Relaxed crystal structures

Li2LaIrH8 (P-3), relaxed in r2SCAN:
{"group": "P-3", "cell": {"a": 4.534, "c": 6.328}, "sites": [["Li", "2d", "1/3", "2/3", 0.3876], ["La", "1a", 0, 0, 0], ["Ir", "1b", 0, 0, 0.5], ["H", "2d", "1/3", "2/3", 0.0579], ["H", "6g", 0.1378, 0.3376, 0.6556]]}

LiMgIrH6 (F-43m), relaxed in r2SCAN:
{"group": "F-43m", "cell": {"a": 6.605}, "sites": [["Ir", "4a", 0, 0, 0], ["Li", "4c", 0.25, 0.25, 0.25], ["Mg", "4d", 0.75, 0.75, 0.75], ["H", "24f", 0.2499, 0, 0]]}

Li2ZnH4 (Fd-3m), relaxed in r2SCAN:
{"group": "Fd-3m", "origin": 2, "cell": {"a": 7.831}, "sites": [["Zn", "8a", 0.125, 0.125, 0.125], ["Li", "16d", 0.5, 0.5, 0.5], ["H", "32e", 0.2491, 0.2491, 0.2491]]}

Li10MgCd2H16 (R-3m), relaxed in r2SCAN:
{"group": "R-3m", "cell": {"a": 5.793, "c": 28.076}, "sites": [["Li", "3a", 0, 0, 0], ["Mg", "3b", 0, 0, 0.5], ["Li", "9d", 0.5, 0, 0.5], ["Li", "18h", 0.4987, 0.5013, 0.2511], ["Cd", "6c", 0, 0, 0.3097], ["H", "6c", 0, 0, 0.3772], ["H", "6c", 0, 0, 0.1255], ["H", "18h", 0.5104, 0.4896, 0.3768], ["H", "18h", 0.4901, 0.5099, 0.1271]]}
